Relaxed structures: Im-3m Li(110) on P213 PtAl(110)

4 cells of Li(110) on 1 of PtAl(110), with [1-10] along [001]; the film is strained by −0.9% and −0.9% in the plane and +0.6% along its normal. The learned potential PET-MAD placed the film on the substrate, for up to three pairs of terminations. DFT then relaxed up to 6 Å on each side of the interface, with the rest of the substrate held and the rest of the film rigid, and the same atoms of each slab alone.

The interface (Al16Li20Pt16), relaxed in r2SCAN+rVV10:
52
Lattice="4.8691 0 0 0 6.886 0 0 0 38.4" pbc="T T F"
Al 0.176 1.624 7.417
Al 2.868 6.818 7.737
Pt 0.451 6.193 8.206
Al 1.899 4.099 8.338
Pt 4.299 3.482 8.775
Pt 1.957 1.753 9.296
Al 4.382 1.108 10.041
Pt 2.902 5.826 10.048
Al 0.438 5.159 10.651
Al 2.92 3.44 11.045
Al 1.956 0.656 11.727
Pt 0.471 2.801 11.71
Pt 4.403 0.01 12.382
Pt 1.972 5.165 12.777
Pt 2.897 2.376 13.431
Al 4.411 4.516 13.431
Al 0.458 1.722 14.079
Al 2.893 0 14.504
Pt 0.463 6.239 15.146
Al 1.967 4.085 15.157
Pt 4.398 3.437 15.766
Pt 1.964 1.712 16.232
Al 4.391 1.072 16.868
Pt 2.89 5.825 16.853
Al 0.457 5.161 17.501
Al 2.885 3.437 17.93
Pt 0.471 2.762 18.509
Al 1.973 0.649 18.726
Pt 4.412 6.875 19.224
Pt 1.911 5.158 19.615
Al 4.369 4.504 20.137
Pt 3.008 2.405 20.277
Li 0.535 2.042 21.011
Li 3.005 0.043 21.322
Li 0.62 6.436 21.616
Li 2.154 4.177 21.865
Li 2.695 2.029 23.209
Li 4.833 4.096 23.689
Li 0.194 0.755 24.113
Li 2.546 5.896 24.134
Li 2.53 0.709 26.455
Li 0.095 2.43 26.455
Li 2.53 4.152 26.455
Li 0.095 5.873 26.455
Li 0.093 0.712 28.88
Li 2.527 2.433 28.88
Li 0.093 4.155 28.88
Li 2.527 5.876 28.88
Li 2.519 0.714 31.252
Li 0.084 2.436 31.252
Li 2.519 4.157 31.252
Li 0.084 5.879 31.252

The strained slab of Im-3m Li(110) alone (Li20), relaxed in r2SCAN+rVV10:
20
Lattice="4.8691 0 0 0 6.886 0 0 0 23.04" pbc="T T F"
Li 2.463 0.721 6.663
Li 0.029 2.443 6.671
Li 2.464 4.163 6.661
Li 0.029 5.886 6.67
Li 0.07 0.719 9.059
Li 2.507 2.443 9.054
Li 0.072 4.164 9.057
Li 2.506 5.883 9.055
Li 2.492 0.714 11.52
Li 0.058 2.435 11.52
Li 2.492 4.157 11.52
Li 0.058 5.878 11.52
Li 0.055 0.717 13.946
Li 2.49 2.439 13.946
Li 0.055 4.16 13.946
Li 2.49 5.882 13.946
Li 2.482 0.72 16.317
Li 0.047 2.441 16.317
Li 2.482 4.162 16.317
Li 0.047 5.884 16.317

The interface (Al16Li20Pt16), relaxed in r2SCAN+rVV10:
52
Lattice="4.8691 0 0 0 6.886 0 0 0 38.4" pbc="T T F"
Pt 2.029 5.032 7.403
Al 4.446 4.476 7.834
Pt 2.906 2.414 7.952
Al 0.444 1.681 8.4
Al 2.919 0.04 8.742
Pt 0.426 6.256 9.473
Al 1.976 4.077 9.63
Pt 4.441 3.443 10.266
Pt 1.951 1.698 10.629
Al 4.391 1.06 11.245
Pt 2.896 5.829 11.231
Al 0.472 5.186 11.916
Al 2.895 3.44 12.338
Al 1.976 0.648 12.982
Pt 0.463 2.789 12.982
Pt 4.407 0 13.636
Pt 1.972 5.165 14.05
Pt 2.897 2.376 14.704
Al 4.411 4.516 14.704
Al 0.449 1.709 15.348
Al 2.905 6.87 15.786
Al 1.979 4.108 16.433
Pt 0.46 6.231 16.453
Pt 4.425 3.445 17.039
Pt 1.972 1.727 17.432
Al 4.402 1.089 18.199
Pt 2.882 5.813 18.178
Al 0.451 5.184 18.902
Al 2.933 3.459 19.149
Al 1.915 0.62 19.808
Pt 0.561 2.824 19.82
Pt 4.33 0.035 20.55
Li 2.175 5.296 21.09
Li 3.303 2.344 21.47
Li 4.702 4.548 21.565
Li 0.86 1.496 22.027
Li 3.176 0.302 23.233
Li 0.565 5.969 23.907
Li 2.855 4.129 23.968
Li 0.384 2.636 24.272
Li 0.513 0.825 26.494
Li 2.947 2.547 26.494
Li 0.513 4.268 26.494
Li 2.947 5.99 26.494
Li 2.945 0.829 28.92
Li 0.51 2.55 28.92
Li 2.945 4.272 28.92
Li 0.51 5.993 28.92
Li 0.502 0.831 31.291
Li 2.936 2.552 31.291
Li 0.502 4.274 31.291
Li 2.936 5.995 31.291

The interface (Al16Li20Pt16), relaxed in r2SCAN+rVV10:
52
Lattice="4.8691 0 0 0 6.886 0 0 0 38.4" pbc="T T F"
Al 2.973 6.801 7.248
Al 1.927 4.067 7.796
Pt 0.542 6.176 7.773
Pt 4.331 3.518 8.392
Pt 1.967 1.733 8.645
Al 4.431 1.143 9.302
Pt 2.909 5.836 9.557
Al 0.453 5.156 10.111
Al 2.903 3.401 10.482
Al 1.956 0.667 11.129
Pt 0.482 2.771 11.154
Pt 4.402 0.015 11.801
Pt 1.965 5.157 12.231
Pt 2.897 2.376 12.859
Al 4.411 4.516 12.859
Al 0.458 1.722 13.507
Al 2.893 0 13.933
Al 1.976 4.091 14.581
Pt 0.463 6.232 14.581
Pt 4.403 3.437 15.206
Pt 1.965 1.711 15.652
Al 4.391 1.063 16.307
Pt 2.914 5.825 16.3
Al 0.465 5.183 16.944
Al 2.878 3.469 17.327
Pt 0.469 2.773 17.912
Al 1.993 0.587 18.078
Pt 4.416 6.86 18.794
Pt 1.879 5.127 19.09
Al 4.339 4.499 19.642
Pt 2.968 2.388 19.668
Al 0.575 1.816 20.235
Li 2.641 0.041 20.847
Li 1.857 4.075 21.42
Li 0.151 6.26 21.608
Li 3.72 2.341 22.119
Li 1.426 2.027 23.718
Li 4.114 4.136 24.131
Li 1.688 5.674 24.079
Li 3.985 0.434 24.291
Li 1.583 0.51 26.616
Li 4.017 2.232 26.616
Li 1.583 3.953 26.616
Li 4.017 5.675 26.616
Li 4.014 0.513 29.042
Li 1.58 2.235 29.042
Li 4.014 3.956 29.042
Li 1.58 5.678 29.042
Li 1.572 0.516 31.413
Li 4.006 2.237 31.413
Li 1.572 3.959 31.413
Li 4.006 5.68 31.413
